Relaxed point defects in SrAl2O4 (Pnma)

Each is one defect in a periodic cell, named by the atoms that it adds and removes. Nearby atoms may have rearranged, and its site needn't be the most stable one. Unless it was free, the lattice is the bulk crystal's, which may come from another functional.

Sr in place of one O atom (Al32O63Sr17, charge -4), loosely relaxed in r2SCAN:
112
Lattice="-9.2311 -5.8118 0 9.2311 -5.8118 0 0 -5.8118 10.5991" pbc="T T T"
O 1.034 -9.476 0.227
O 1.043 -6.565 0.226
O -8.2 -6.522 0.224
O 1.042 -3.61 0.22
O 4.004 -6.52 0.749
O 4.004 -3.658 0.74
O 4.08 -9.428 0.793
O -5.166 -6.581 0.759
Al -0.757 -9.448 1.015
Al 8.476 -6.546 1.016
Al 5.236 -5.088 0.991
Al -3.976 -8.03 1.079
Al 5.25 -7.966 1.103
Al -0.698 -6.553 1.067
Al -3.816 -5.11 1.085
Al -0.704 -3.628 1.072
O -2.605 -6.621 1.318
O -2.749 -9.475 1.383
O 6.479 -6.518 1.392
O -2.627 -3.59 1.39
Sr 2.279 -5.084 1.66
Sr 2.287 -8.072 1.799
Sr -6.942 -7.917 1.796
Sr 2.477 -10.893 1.883
O -0.59 -10.898 2.169
O -0.323 -7.959 2.228
O -0.332 -2.222 2.222
O -0.192 -5.088 2.29
O -4.195 -5.228 2.806
O -4.618 -8.164 2.965
O 4.602 -7.785 2.987
O 4.272 -5.063 3.095
O 1.186 -12.309 3.481
O 1.2 -9.497 3.509
Sr -2.651 -10.881 3.573
Sr -2.34 -7.977 3.574
Sr 6.892 -7.97 3.57
Al 0.059 -10.895 3.848
O 1.88 -6.55 3.786
Sr -2.203 -5.064 3.796
O 1.876 -3.608 3.789
Al -4.948 -6.531 3.911
Al 4.179 -9.281 4.124
Al -8.736 -7.972 4.175
Al 0.485 -8.016 4.171
Al 0.682 -5.084 4.176
Al -5.355 -9.431 4.299
Al 3.888 -6.488 4.286
O -0.58 -6.548 4.549
O -0.928 -12.294 4.608
O -0.929 -9.483 4.604
O -0.575 -3.614 4.553
Sr 2.318 -10.949 5.029
O -3.602 -9.457 5.206
O 5.772 -9.331 5.166
O -3.485 -6.61 5.172
O 5.638 -6.493 5.208
O -5.633 -10.891 5.514
O -5.605 -8.103 5.533
O 3.667 -7.885 5.472
O 0.594 -13.753 6.047
O 0.61 -8.041 6.037
O 0.742 -5.088 6.043
O 0.367 -10.897 6.249
Al 4.931 -10.904 6.319
Al -0.681 -12.333 6.445
Al -0.666 -9.45 6.447
Al -3.929 -8.006 6.379
Al 5.36 -7.955 6.396
Al -3.868 -10.886 6.452
Al 8.724 -9.446 6.455
Al -0.51 -6.539 6.452
O -1.838 -13.785 6.891
O -1.818 -7.995 6.885
O -1.637 -5.083 6.853
O -2 -10.895 6.971
Sr -6.829 -9.439 7.022
Sr 2.403 -6.577 7.002
Sr 2.405 -9.387 7.105
Sr 2.37 -12.45 7.154
O 4.872 -12.422 7.612
O -4.385 -12.345 7.628
O -4.383 -9.451 7.638
O 4.881 -9.377 7.601
O 0.323 -15.251 8.354
O 0.262 -12.372 8.441
O 0.268 -9.425 8.428
O 0.327 -6.548 8.351
Sr 7.019 -9.46 8.86
Sr -2.213 -6.532 8.858
Sr -2.214 -12.368 8.994
Sr -2.215 -9.433 8.976
O -6.434 -10.903 9.142
O 2.788 -13.84 9.204
O 2.771 -10.903 9.177
O 2.783 -7.97 9.174
Al -5.174 -12.359 9.495
Al 4.054 -12.37 9.473
Al -5.168 -9.45 9.513
Al 4.05 -9.435 9.464
Al 0.772 -13.825 9.59
Al -8.434 -10.904 9.592
Al 0.76 -10.896 9.559
Al 0.773 -7.982 9.58
O -3.942 -13.834 9.808
O -3.932 -10.9 9.83
O 5.276 -10.904 9.758
O -3.94 -7.977 9.83
O 8.256 -10.904 10.346
O -0.954 -13.853 10.391
O -0.967 -7.96 10.394
O -0.949 -10.895 10.455

Sr in place of one O atom (Al32O63Sr17, charge +3, atomic moments summing to 0.4 μB), loosely relaxed in r2SCAN:
112
Lattice="-9.2311 -5.8118 0 9.2311 -5.8118 0 0 -5.8118 10.5991" pbc="T T T"
O 1.022 -9.397 0.135
O 0.987 -3.763 0.066
O 1.038 -0.746 0.144
O 0.867 -6.512 0.188
O 3.948 -3.695 0.618
O 3.976 -9.433 0.763
O -5.266 -6.555 0.756
O 4.019 -6.569 0.764
Al -0.727 -9.454 1.081
Al -4.034 -7.995 1.143
Al -0.839 -6.56 1.131
Al 8.53 -6.545 1.083
Al 5.207 -5.115 1.106
Al -0.85 -3.615 1.128
Al 5.217 -8.01 1.194
Al -4.038 -5.094 1.15
O -2.795 -9.472 1.461
O -2.779 -6.557 1.544
O 6.497 -6.537 1.49
Sr -6.989 -8.026 1.623
O -2.767 -3.625 1.569
Sr 2.246 -10.9 1.676
Sr 2.239 -7.991 1.678
Sr 2.155 -5.08 2.022
O -0.218 -10.895 2.252
O -0.259 -7.997 2.261
O -0.301 -5.074 2.255
O -0.222 -2.196 2.254
O -4.855 -8.025 2.981
O 4.397 -7.984 3.022
O -4.847 -5.087 3.006
O 4.378 -5.081 3.021
Sr -2.365 -10.894 3.597
Sr -2.367 -8 3.613
Sr 6.88 -7.98 3.638
Sr -2.382 -5.079 3.63
O 1.878 -12.353 3.781
O 1.87 -9.437 3.79
O 1.831 -6.546 3.845
O 1.836 -3.619 3.846
Al 0.59 -10.89 4.145
Al -5.302 -9.434 4.235
Al 3.921 -9.441 4.204
Al -8.635 -7.98 4.167
Al 0.579 -7.994 4.171
Al -5.319 -6.537 4.188
Al 3.938 -6.543 4.238
Al 0.522 -5.074 4.276
O -0.624 -12.343 4.491
O -0.632 -9.443 4.503
O -0.649 -6.528 4.529
O -0.642 -3.622 4.546
O -3.586 -9.449 5.127
O 5.65 -9.433 5.124
O -3.587 -6.543 5.101
O 5.647 -6.523 5.132
O -5.614 -10.886 5.44
O 3.653 -10.893 5.445
O -5.593 -7.987 5.424
O 3.639 -7.979 5.432
O 0.621 -13.776 6.077
O 0.621 -10.895 6.056
O 0.614 -7.985 6.064
O 0.62 -5.071 6.113
Al -3.9 -10.892 6.345
Al 5.41 -10.888 6.322
Al -3.842 -8.004 6.304
Al 5.37 -7.966 6.327
Al -0.62 -12.332 6.358
Al -0.609 -9.441 6.375
Al 8.64 -9.415 6.423
Al -0.593 -6.542 6.394
O -1.854 -13.782 6.797
Sr 2.372 -12.355 6.831
O -1.867 -10.899 6.778
Sr 2.363 -9.404 6.832
O -1.86 -7.992 6.777
O -1.856 -5.08 6.807
Sr 2.378 -6.525 6.931
Sr -6.848 -9.423 6.957
O 4.981 -12.4 7.508
O 4.945 -9.376 7.532
O -4.398 -12.332 7.555
O -4.386 -9.432 7.556
O 0.242 -15.209 8.342
O 0.166 -9.455 8.312
O 0.286 -6.541 8.335
O 0.225 -12.282 8.389
Sr -2.298 -9.454 8.821
Sr -2.316 -12.364 8.853
Sr 7.055 -9.478 8.922
Sr -2.046 -6.546 8.915
O 2.955 -13.644 9.038
O 2.796 -7.988 9.043
O -6.49 -10.857 9.093
Al 4.506 -12.672 9.203
Al 4.269 -9.182 9.241
Al -5.224 -12.286 9.479
Al -8.456 -10.882 9.533
Al 0.157 -10.834 9.51
Al -5.189 -9.497 9.499
Al 0.721 -7.988 9.514
Al 0.565 -13.797 9.567
O 5.182 -10.984 9.687
O -3.901 -13.739 9.845
O -3.998 -10.903 9.834
O -3.79 -8.108 9.899
Sr 2.629 -11.147 9.97
O -0.97 -16.71 10.444
O -1.082 -13.805 10.449
O -0.978 -8.029 10.442
O -1.263 -10.887 10.498

Sr in place of one O atom (Al32O63Sr17, charge +1, atomic moments summing to 0.6 μB), loosely relaxed in r2SCAN:
112
Lattice="-9.2311 -5.8118 0 9.2311 -5.8118 0 0 -5.8118 10.5991" pbc="T T T"
O 1.012 -9.432 0.15
O 0.911 -6.549 0.121
O 0.956 -3.662 0.068
O 1.017 -0.735 0.152
O 3.964 -9.436 0.782
O -5.27 -6.541 0.769
O 4.023 -3.639 0.801
O 4.05 -6.558 0.917
Al -0.766 -3.628 1.047
Al -0.717 -9.449 1.076
Al -4.04 -8 1.148
Al -0.769 -6.551 1.051
Al 8.514 -6.543 1.084
Al -4.052 -5.087 1.138
Al 5.255 -5.104 1.1
Al 5.202 -7.991 1.166
O -2.735 -9.46 1.493
O -2.769 -6.542 1.498
O 6.531 -6.539 1.511
O -2.766 -3.629 1.503
Sr -6.99 -8.01 1.632
Sr 2.234 -10.897 1.691
Sr 2.241 -7.983 1.664
Sr 2.19 -5.067 2.102
O -0.277 -5.083 2.213
O -0.216 -10.898 2.269
O -0.232 -7.984 2.257
O -0.217 -2.201 2.254
O -4.844 -7.997 3.019
O -4.853 -5.087 3.013
O 4.4 -8.007 3.056
O 4.402 -5.078 3.095
Sr -2.353 -10.899 3.613
Sr -2.348 -7.991 3.587
Sr 6.886 -7.996 3.611
Sr -2.37 -5.081 3.571
O 1.868 -12.354 3.793
O 1.867 -9.443 3.798
O 1.829 -6.553 3.869
O 1.83 -3.613 3.879
Al 0.585 -10.896 4.167
Al 3.92 -9.447 4.226
Al -8.641 -7.983 4.177
Al 0.586 -8 4.176
Al -5.313 -6.537 4.212
Al -5.263 -9.429 4.258
Al 3.971 -6.554 4.261
Al 0.521 -5.083 4.291
O -0.631 -12.356 4.513
O -0.634 -9.44 4.511
O -0.65 -6.524 4.527
O -0.65 -3.645 4.537
O 5.66 -9.453 5.094
O -3.562 -9.446 5.117
O -3.569 -6.532 5.058
O 5.664 -6.538 5.133
O -5.579 -7.985 5.441
O -5.594 -10.894 5.462
O 3.649 -10.899 5.461
O 3.646 -7.995 5.457
O 0.615 -13.81 6.067
O 0.599 -10.896 6.068
O 0.621 -7.98 6.057
O 0.618 -5.084 6.111
Al 5.43 -10.896 6.298
Al -3.811 -8.008 6.289
Al 5.397 -7.979 6.323
Al -0.631 -12.361 6.406
Al -3.879 -10.895 6.366
Al -0.626 -9.428 6.399
Al 8.633 -9.432 6.429
Al -0.595 -6.549 6.408
O -1.881 -13.811 6.774
O -1.895 -10.896 6.789
O -1.87 -7.983 6.752
O -1.855 -5.085 6.798
Sr 2.337 -12.351 6.906
Sr -6.843 -9.434 6.941
Sr 2.343 -9.445 6.921
Sr 2.384 -6.538 6.933
O 5.052 -12.409 7.443
O -4.381 -12.338 7.546
O -4.371 -9.435 7.528
O 4.985 -9.384 7.499
O 0.23 -15.256 8.33
O 0.049 -12.416 8.273
O 0.045 -9.357 8.256
O 0.252 -6.53 8.328
Sr -2.333 -12.37 8.886
Sr 7.056 -9.465 8.935
Sr -2.339 -9.427 8.874
Sr -2.11 -6.54 8.925
O 2.79 -13.874 9.041
O 2.773 -7.87 9.036
Al 4.349 -12.604 9.062
O -6.509 -10.879 9.094
Al 4.23 -9.169 9.162
Al 0.301 -10.866 9.292
Al 0.651 -13.822 9.518
Al -5.252 -12.276 9.487
Al -8.475 -10.892 9.53
Al -5.26 -9.482 9.511
Al 0.69 -7.968 9.508
O -3.937 -13.746 9.842
O 5.253 -10.96 9.757
O -4.025 -10.886 9.831
O -3.926 -8.043 9.844
Sr 2.736 -11.014 10.179
O -1.052 -13.82 10.441
O -1.14 -10.891 10.396
O -1.022 -7.994 10.442
O -0.985 -16.712 10.451

Sr in place of one O atom (Al32O63Sr17, charge -1, atomic moments summing to 0.6 μB), loosely relaxed in r2SCAN:
112
Lattice="-9.2311 -5.8118 0 9.2311 -5.8118 0 0 -5.8118 10.5991" pbc="T T T"
O 0.996 -9.48 0.199
O 0.973 -6.723 0.239
O -8.227 -6.514 0.196
O 0.991 -3.463 0.237
O 3.954 -9.421 0.765
O -5.274 -6.553 0.769
O 4.044 -6.505 0.944
O 4.039 -3.664 0.912
Al -0.673 -6.558 1.025
Al -0.662 -3.622 1.023
Al -0.72 -9.457 1.105
Al -4.044 -8.022 1.127
Al 5.186 -7.956 1.123
Al 8.513 -6.534 1.108
Al -4.075 -5.081 1.101
Al 5.263 -5.086 1.148
O -2.786 -6.539 1.46
O -2.792 -3.631 1.457
O -2.715 -9.452 1.556
O 6.524 -6.535 1.556
Sr 2.224 -10.897 1.714
Sr -6.967 -7.976 1.7
Sr 2.26 -8.005 1.702
O -0.244 -5.087 2.218
Sr 2.274 -5.078 2.189
O -0.223 -10.901 2.309
O -0.226 -8.007 2.309
O -0.221 -2.173 2.308
O -4.879 -5.084 3.019
O -4.841 -7.987 3.07
O 4.39 -7.999 3.077
O 4.439 -5.081 3.161
Sr -2.383 -5.085 3.513
Sr -2.343 -10.899 3.649
Sr -2.356 -7.987 3.588
Sr 6.875 -7.999 3.589
O 1.858 -12.343 3.83
O 1.858 -9.454 3.832
O 1.827 -6.566 3.906
O 1.828 -3.604 3.913
Al 0.585 -10.9 4.217
Al -8.656 -7.979 4.184
Al 0.576 -8.008 4.181
Al 3.907 -9.453 4.253
Al -5.238 -9.416 4.304
Al 3.992 -6.566 4.302
Al -5.325 -6.529 4.253
Al 0.496 -5.087 4.269
O -0.645 -12.356 4.541
O -0.644 -9.445 4.541
O -0.668 -6.522 4.515
O -0.668 -3.654 4.52
O -3.568 -6.519 5.042
O 5.662 -9.462 5.051
O -3.55 -9.443 5.15
O 5.679 -6.539 5.15
O -5.581 -10.898 5.492
O 3.648 -10.899 5.49
O -5.566 -7.974 5.483
O 3.663 -8.007 5.484
O 0.61 -13.829 6.057
O 0.564 -10.9 6.117
O 0.613 -7.97 6.054
O 0.619 -5.091 6.087
Al 5.463 -10.893 6.278
Al -3.802 -7.991 6.316
Al 5.424 -7.988 6.321
Al -0.654 -12.403 6.423
Al -3.875 -10.895 6.413
Al -0.654 -9.397 6.423
Al 8.635 -9.446 6.407
Al -0.595 -6.542 6.396
O -1.894 -13.833 6.721
O -1.889 -7.963 6.717
O -1.922 -10.896 6.842
O -1.824 -5.086 6.772
Sr -6.871 -9.438 6.933
Sr 2.366 -6.552 6.938
Sr 2.334 -12.339 7.043
Sr 2.335 -9.468 7.026
O 5.148 -12.37 7.443
O -4.387 -9.423 7.55
O 5.115 -9.41 7.458
O -4.384 -12.36 7.552
O -0.083 -12.561 8.237
O -0.081 -9.237 8.238
O 0.228 -15.305 8.337
O 0.25 -6.506 8.342
Al 0.33 -10.898 8.924
Sr 7.144 -9.435 8.917
Sr -2.062 -6.552 8.917
O 2.587 -14.001 9.021
Sr -2.371 -12.377 8.969
Sr -2.377 -9.413 8.973
O 2.639 -7.823 9.023
Al 4.403 -12.293 9.084
O -6.518 -10.901 9.095
Al 4.354 -9.444 9.113
Al 0.73 -13.866 9.546
Al -5.313 -12.345 9.479
Al -5.326 -9.427 9.476
Al 0.741 -7.945 9.548
Al -8.462 -10.901 9.55
O -4.004 -13.832 9.817
O -4.07 -10.892 9.817
O -4.013 -7.943 9.808
O 5.456 -10.896 9.861
O -0.995 -10.897 10.336
Sr 2.537 -10.925 10.277
O -0.994 -16.715 10.479
O -1.052 -13.839 10.483
O -1.041 -7.966 10.485

Sr in place of one O atom (Al32O63Sr17, charge -3, atomic moments summing to 0.6 μB), loosely relaxed in r2SCAN:
112
Lattice="-9.2311 -5.8118 0 9.2311 -5.8118 0 0 -5.8118 10.5991" pbc="T T T"
O 1.033 -9.475 0.224
O 1.041 -6.564 0.228
O -8.198 -6.519 0.223
O 1.041 -3.611 0.221
O 4.008 -3.659 0.74
O 4.076 -9.422 0.79
O -5.163 -6.583 0.76
O 4.005 -6.52 0.753
Al -0.765 -9.447 1.012
Al 8.47 -6.548 1.015
Al 5.239 -5.089 0.995
Al -3.97 -8.031 1.083
Al 5.252 -7.968 1.103
Al -0.7 -6.553 1.077
Al -3.82 -5.105 1.093
Al -0.707 -3.627 1.077
O -2.608 -6.611 1.348
O -2.748 -9.474 1.389
O 6.475 -6.522 1.406
O -2.629 -3.591 1.398
Sr 2.281 -5.082 1.658
Sr 2.286 -8.061 1.782
Sr -6.941 -7.924 1.786
Sr 2.482 -10.898 1.865
O -0.601 -10.898 2.156
O -0.322 -7.959 2.237
O -0.337 -2.226 2.231
O -0.185 -5.089 2.296
O -4.225 -5.197 2.811
O -4.614 -8.165 2.969
O 4.584 -7.803 2.998
O 4.266 -5.066 3.102
O 1.178 -12.31 3.457
O 1.205 -9.505 3.492
Sr -2.664 -10.88 3.579
Sr -2.337 -7.984 3.592
Sr 6.885 -7.974 3.583
Al 0.045 -10.897 3.807
O 1.883 -6.558 3.789
Sr -2.201 -5.065 3.771
O 1.877 -3.607 3.789
Al -4.939 -6.55 3.895
Al 4.193 -9.269 4.138
Al -8.741 -7.977 4.157
Al 0.49 -8.017 4.157
Al 0.682 -5.086 4.176
Al -5.361 -9.431 4.303
Al 3.882 -6.489 4.29
O -0.924 -12.282 4.606
O -0.919 -9.501 4.603
O -0.579 -6.552 4.552
O -0.579 -3.613 4.558
Sr 2.29 -10.973 4.981
O -3.608 -9.451 5.208
O 5.761 -9.352 5.181
O -3.503 -6.591 5.168
O 5.634 -6.497 5.21
O -5.635 -10.891 5.52
O -5.613 -8.089 5.537
O 3.667 -7.894 5.485
O 0.608 -13.74 6.039
O 0.625 -8.052 6.03
O 0.743 -5.089 6.045
O 0.404 -10.897 6.291
Al 4.963 -10.902 6.318
Al -0.674 -12.326 6.445
Al -0.661 -9.457 6.448
Al -3.93 -8.003 6.383
Al 5.367 -7.953 6.408
Al -3.865 -10.885 6.454
Al 8.721 -9.443 6.454
Al -0.512 -6.541 6.45
O -1.643 -5.084 6.85
O -1.835 -13.783 6.885
O -1.815 -7.995 6.873
O -1.99 -10.893 6.961
Sr -6.829 -9.443 7.018
Sr 2.406 -6.569 7.002
Sr 2.397 -9.39 7.109
Sr 2.368 -12.447 7.163
O 4.87 -12.412 7.609
O -4.381 -12.344 7.631
O -4.383 -9.449 7.638
O 4.875 -9.382 7.604
O 0.324 -15.246 8.348
O 0.33 -6.551 8.346
O 0.262 -12.376 8.447
O 0.269 -9.42 8.432
Sr 7.023 -9.46 8.858
Sr -2.208 -6.534 8.852
Sr -2.211 -12.363 8.994
Sr -2.214 -9.432 8.976
O -6.433 -10.903 9.135
O 2.79 -13.829 9.19
O 2.774 -10.902 9.167
O 2.788 -7.979 9.16
Al -5.167 -12.359 9.494
Al 4.068 -12.367 9.479
Al -5.163 -9.448 9.51
Al 4.062 -9.436 9.467
Al 0.763 -13.824 9.594
Al -8.438 -10.904 9.589
Al 0.752 -10.895 9.568
Al 0.768 -7.981 9.584
O -3.936 -13.833 9.81
O -3.93 -10.899 9.835
O 5.282 -10.905 9.762
O -3.936 -7.974 9.829
O 8.253 -10.905 10.34
O -0.961 -13.849 10.398
O -0.969 -7.959 10.399
O -0.952 -10.895 10.462

Al in place of one O atom (Al33O63Sr16, charge +1), loosely relaxed in r2SCAN:
112
Lattice="-9.2311 -5.8118 0 9.2311 -5.8118 0 0 -5.8118 10.5991" pbc="T T T"
O 1.162 -6.514 0.133
O 1.162 -3.658 0.131
O 1.049 -9.439 0.166
O -8.183 -6.545 0.166
O 3.989 -9.438 0.773
O -5.245 -6.545 0.771
O 4.052 -6.52 0.806
O 4.053 -3.652 0.805
Al -0.656 -6.52 1.012
Al -0.662 -3.653 1.015
Al -0.683 -9.441 1.096
Al 8.548 -6.545 1.096
Al -4.03 -5.088 1.114
Al 5.275 -5.087 1.146
Al -3.998 -7.985 1.156
Al 5.234 -7.999 1.157
O -2.697 -9.432 1.536
O 6.533 -6.554 1.537
O -2.742 -6.526 1.477
O -2.738 -3.646 1.476
Sr 2.254 -10.897 1.696
Sr -6.941 -7.991 1.676
Sr 2.29 -7.993 1.675
Sr 2.315 -5.086 1.905
O -0.227 -5.087 2.163
O -0.202 -10.899 2.286
O -0.182 -7.97 2.262
O -0.183 -2.203 2.263
O -4.825 -7.989 3.049
O 4.406 -7.995 3.049
O -4.857 -5.086 3.041
O 4.43 -5.086 3.079
Sr -2.359 -10.898 3.636
Sr -2.358 -7.976 3.631
Sr 6.873 -8.007 3.632
Sr -2.379 -5.086 3.586
O 1.865 -12.348 3.812
O 1.865 -9.446 3.812
O 1.868 -6.536 3.819
O 1.868 -3.635 3.819
Al -8.634 -8.001 4.145
Al 0.597 -7.982 4.145
Al 0.589 -10.898 4.186
Al 3.893 -9.455 4.246
Al -5.338 -6.529 4.246
Al 0.581 -5.086 4.211
Al -5.288 -9.433 4.265
Al 3.943 -6.55 4.264
O -0.64 -12.355 4.514
O -0.64 -9.44 4.514
O -0.636 -6.511 4.491
O -0.636 -3.661 4.491
O 5.615 -9.468 5.144
O -3.616 -6.517 5.144
O -3.587 -9.444 5.165
O 5.644 -6.54 5.164
O -5.613 -10.898 5.467
O 3.587 -10.898 5.486
O -5.612 -7.985 5.466
O 3.619 -7.999 5.466
O 0.617 -13.834 6.028
O 0.617 -7.961 6.029
O 0.563 -10.897 6.129
O 0.629 -5.086 6.068
Al -0.669 -12.431 6.375
Al -3.908 -10.898 6.389
Al 5.348 -10.898 6.377
Al 8.633 -9.462 6.385
Al -0.669 -9.364 6.375
Al -3.885 -7.971 6.366
Al 5.346 -8.013 6.365
Al -0.598 -6.522 6.386
O -1.918 -13.854 6.731
O -1.919 -7.94 6.731
O -1.847 -5.086 6.808
O -1.89 -10.898 6.867
Sr 2.336 -12.361 6.969
Sr -6.867 -9.446 6.952
Sr 2.337 -9.435 6.97
Sr 2.364 -6.538 6.952
O -4.414 -12.365 7.57
O 4.878 -12.336 7.602
O 4.877 -9.46 7.601
O -4.414 -9.431 7.571
O -0.054 -12.582 8.189
O -0.056 -9.212 8.188
O 0.271 -15.279 8.34
O 0.27 -6.517 8.339
Al 0.103 -10.897 8.734
Sr -2.377 -12.401 8.936
Sr -2.375 -9.397 8.935
Sr 7.097 -9.438 8.918
Sr -2.133 -6.546 8.919
O 2.752 -13.784 9.068
O -6.494 -10.898 9.093
O 2.751 -8.011 9.068
Al 0.74 -13.832 9.521
Al 4.226 -12.355 9.48
Al -5.25 -12.35 9.479
Al -8.463 -10.898 9.539
Al -5.25 -9.446 9.48
Al 4.227 -9.443 9.479
Al 0.739 -7.966 9.523
O -4.023 -10.898 9.821
Al 2.057 -10.899 9.807
O -3.959 -13.811 9.855
O 5.422 -10.898 9.864
O -3.959 -7.986 9.856
O -1.002 -10.899 10.269
O -0.961 -16.71 10.462
O -0.945 -13.778 10.456
O -0.946 -8.019 10.456

Al in place of one O atom (Al33O63Sr16, charge +3), loosely relaxed in r2SCAN:
112
Lattice="-9.2311 -5.8118 0 9.2311 -5.8118 0 0 -5.8118 10.5991" pbc="T T T"
O 1.011 -6.544 0.147
O 1.011 -3.626 0.147
O 0.989 -9.446 0.152
O 0.989 -0.724 0.152
O 4.016 -9.459 0.785
O -5.215 -6.524 0.785
O 3.992 -6.542 0.791
O 3.992 -3.629 0.791
Al -0.767 -9.432 1.042
Al 8.464 -6.55 1.042
Al -3.963 -5.086 1.049
Al -4.003 -7.989 1.112
Al 5.228 -7.994 1.112
Al -0.709 -6.535 1.069
Al 5.204 -5.085 1.1
Al -0.709 -3.635 1.069
O -2.757 -9.438 1.498
O -2.74 -6.528 1.513
O 6.474 -6.544 1.498
O -2.74 -3.643 1.513
Sr 2.256 -10.898 1.569
Sr -6.983 -7.983 1.651
Sr 2.248 -7.998 1.65
Sr 2.241 -5.086 1.655
O -0.373 -10.897 2.219
O -0.232 -8.001 2.283
O -0.207 -5.085 2.274
O -0.233 -2.17 2.283
O -4.804 -8.007 3.022
O 4.427 -7.976 3.022
O 4.319 -5.085 3.05
O -4.881 -5.085 3.154
Sr -2.58 -10.897 3.612
Sr -2.353 -7.99 3.615
Sr 6.878 -7.992 3.614
Sr -2.312 -5.085 3.586
O 1.689 -12.243 3.73
O 1.689 -9.552 3.729
O 1.871 -6.571 3.795
O 1.871 -3.6 3.795
Al 0.127 -10.898 3.925
Al -5.386 -9.456 4.236
Al 4.164 -9.319 4.196
Al -8.685 -8.016 4.16
Al 0.546 -7.967 4.16
Al -5.067 -6.664 4.196
Al 3.845 -6.526 4.235
Al 0.602 -5.086 4.177
O -0.749 -12.342 4.546
O -0.749 -9.453 4.546
O -0.633 -6.536 4.543
O -0.633 -3.636 4.543
Al 2.279 -10.897 4.773
O 5.659 -9.508 5.182
O -3.637 -9.432 5.16
O 5.595 -6.551 5.16
O -3.572 -6.475 5.183
O 3.616 -8.04 5.433
O -5.615 -7.942 5.433
O -5.654 -10.897 5.465
O 0.828 -10.897 5.884
O 0.645 -13.766 6.042
O 0.645 -8.029 6.042
O 0.649 -5.085 6.069
Al -0.59 -12.38 6.435
Al -3.94 -10.898 6.376
Al -0.59 -9.415 6.435
Al 8.672 -9.438 6.446
Al -3.859 -8.007 6.408
Al 5.372 -7.976 6.408
Al -0.559 -6.546 6.446
Al 5.573 -10.897 6.488
O -1.862 -13.812 6.808
O -1.748 -10.898 6.803
O -1.863 -7.983 6.808
O -1.822 -5.086 6.849
Sr -6.86 -9.442 6.966
Sr 2.371 -6.541 6.966
Sr 2.42 -12.415 7.148
Sr 2.42 -9.379 7.148
O -4.383 -12.352 7.566
O 4.889 -12.326 7.551
O 4.889 -9.469 7.551
O -4.383 -9.442 7.566
O 0.241 -15.24 8.314
O 0.248 -12.335 8.306
O 0.248 -9.459 8.306
O 0.24 -6.554 8.314
Sr -2.231 -12.346 8.921
Sr -2.231 -9.449 8.922
Sr 7.001 -9.431 8.952
Sr -2.23 -6.552 8.953
O 2.771 -13.811 9.125
O -6.476 -10.897 9.095
O 2.78 -10.897 9.122
O 2.771 -7.982 9.125
Al 0.712 -13.809 9.539
Al -5.196 -12.348 9.469
Al 4.051 -12.35 9.53
Al -8.521 -10.897 9.51
Al 0.707 -10.897 9.542
Al -5.196 -9.446 9.469
Al 4.051 -9.445 9.53
Al 0.712 -7.985 9.539
O -3.974 -13.802 9.827
O -3.969 -10.897 9.796
O 5.261 -10.897 9.832
O -3.974 -7.992 9.827
O -1.015 -13.789 10.447
O -1.007 -10.897 10.45
O 8.214 -10.897 10.416
O -1.015 -8.005 10.447
